Relaxed surfaces of Li2TaNbO6 (R3)

Miller indices refer to the conventional cell with roughly a = 5.2 Å, c = 14.0 Å. A slab's termination, or an adsorbate's site, needn't be the most stable one. Unless it was free, the lattice is the bulk crystal's, which may come from another functional.

A (01-12) slab (6 Li, 3 Nb, 18 O and 3 Ta atoms), relaxed in r2SCAN with the first 10 atoms held:
30
Lattice="5.1363 0 0 0 5.4843 0 0 0 25.135" pbc="T T F"
O 3.568 1.937 11.192
O 4.134 4.681 11.198
Ta 2.568 0.449 11.812
Nb 0 3.199 11.817
O 0.92 1.33 12.136
O 1.646 4.078 12.135
O 3.216 0.393 13.593
O 4.493 3.139 13.596
Li 0 0.983 13.917
Li 2.568 3.765 13.943
O 1.394 1.459 7.323
O 1.164 4.203 7.325
Nb 2.441 0.062 8.056
Ta 0.106 2.8 8.06
O 4.014 1.19 8.15
O 3.68 3.924 8.191
O 1.881 0.042 9.809
O 0.692 2.772 9.8
Li 5.091 0.677 10.242
Li 2.633 3.385 10.181
O 1.566 2.292 14.947
O 1.001 5.028 14.945
Nb 2.559 0.823 15.638
Ta 0.009 3.552 15.634
O 4.24 1.693 15.916
O 3.471 4.428 15.919
O 1.95 0.683 17.347
O 0.625 3.426 17.358
Li 0.302 1.549 17.505
Li 2.271 4.277 17.485

A (01-15) slab (10 Li, 5 Nb, 30 O and 5 Ta atoms), relaxed in r2SCAN with the first 18 atoms held:
50
Lattice="5.1363 0 0 2.5681 8.7318 0 0 0 26.3889" pbc="T T F"
Li 2.568 6.141 11.3
Nb 2.568 2.765 11.486
O 1.565 4.368 11.562
O 3.216 8.2 11.888
O 4.214 3.422 12.15
Li 5.136 8.594 12.434
Ta 5.136 5.237 12.653
O 6.136 6.847 12.73
O 1.925 1.948 13.068
O 3.488 5.894 13.324
Li 5.136 2.365 13.65
Nb 2.568 7.72 13.836
O 4.134 0.592 13.912
O 5.785 4.423 14.239
O 4.214 8.378 14.5
Li 2.568 4.817 14.784
Ta 2.568 1.461 15.004
O 3.568 3.07 15.081
O 2.762 3.184 6.839
O 3.706 5.987 7.821
Li 3.013 7.822 7.799
Li 3.289 1.692 7.948
Ta 2.673 4.406 8.119
O 4.595 0.538 8.421
O 6.006 4.83 8.486
O 4.287 8.169 9.21
Nb 5.15 6.547 9.277
O 3.313 3.375 9.54
O 6.839 7.087 9.832
Li 5.181 3.613 10.11
Ta 5.13 0.383 10.211
O 1.017 1.977 10.385
O 4.42 5.716 10.744
O 3.543 1.011 11.042
Li 5.174 6.824 15.258
O 7.09 6.923 15.429
O 0.947 2.081 15.707
Nb 5.101 3.884 16.273
O 4.164 5.576 16.371
O 3.279 0.627 16.622
O 1.623 4.635 16.824
Li 5.11 1.128 17.091
Ta 2.612 6.128 17.576
O 4.617 2.951 17.722
O 3.403 8.081 17.772
Nb 5.165 8.563 18.213
O 6.19 7.02 18.428
O 3.192 5.222 18.969
Li 3.321 3.212 19.083
O 2.731 1.152 19.373
